AgPbAlAs2 (Pmmm)

AgPbAlAs2 was modelled from CuPbAlAs2 (Pmmm; itself a randomly generated crystal) by replacing Cu by Ag.

We optimised the atoms and lattice with plane-wave LDA in VASP, keeping the symmetry. For comparison we relaxed it with the machine-learned potential PET-OMat-S.

Computing times, on virtual CPUs of a shared server
Method | k-points | One run
LDA (VASP) | 11×8×6 | 3.7 min on 2 CPUs
SCAN (VASP) | 11×8×6 | 19 min on 2 CPUs
PET-OMat-S | n/a | under 1 s on 1 CPU
One run is the wall time to compute the 5-atom cell from scratch, at fixed geometry with those k-points, plus any analysis of its bands, orbitals and charges, which differs between methods.

A machine-learned potential finds that this structure, once disturbed, distorts and gains at least 205 meV per atom. The density of states is a broadened average over interpolated bands, and can be 20% or more from the value at the Fermi level itself.

The crystal is orthorhombic (Pmmm). Its primitive cell in POSCAR format:
AgPbAlAs2
1.0
3.6867 0 0
0 4.8648 0
0 0 7.2669
Al Ag As Pb
1 1 2 1
Direct
0.5 0.5 0
0.5 0.5 0.5
0 0.5 0.2333
0 0.5 0.7667
0 0 0.5

Property | Method and value
Formation energy (eV/atom) | LDA gives 0.232, PET-OMat-S gives 0.172
Volume per atom (Å³) | LDA gives 26.07, PET-OMat-S gives 27.95
Bulk modulus (GPa) | PET-OMat-S gives 43
Density of states at E_F (states/eV per atom) | LDA gives 0.37

It has no band gap in LDA.

At 0 K, PET-OMat-S finds it unstable, with imaginary vibration at the zone centre (down to 30i cm⁻¹). In LDA it is unstable against its elements.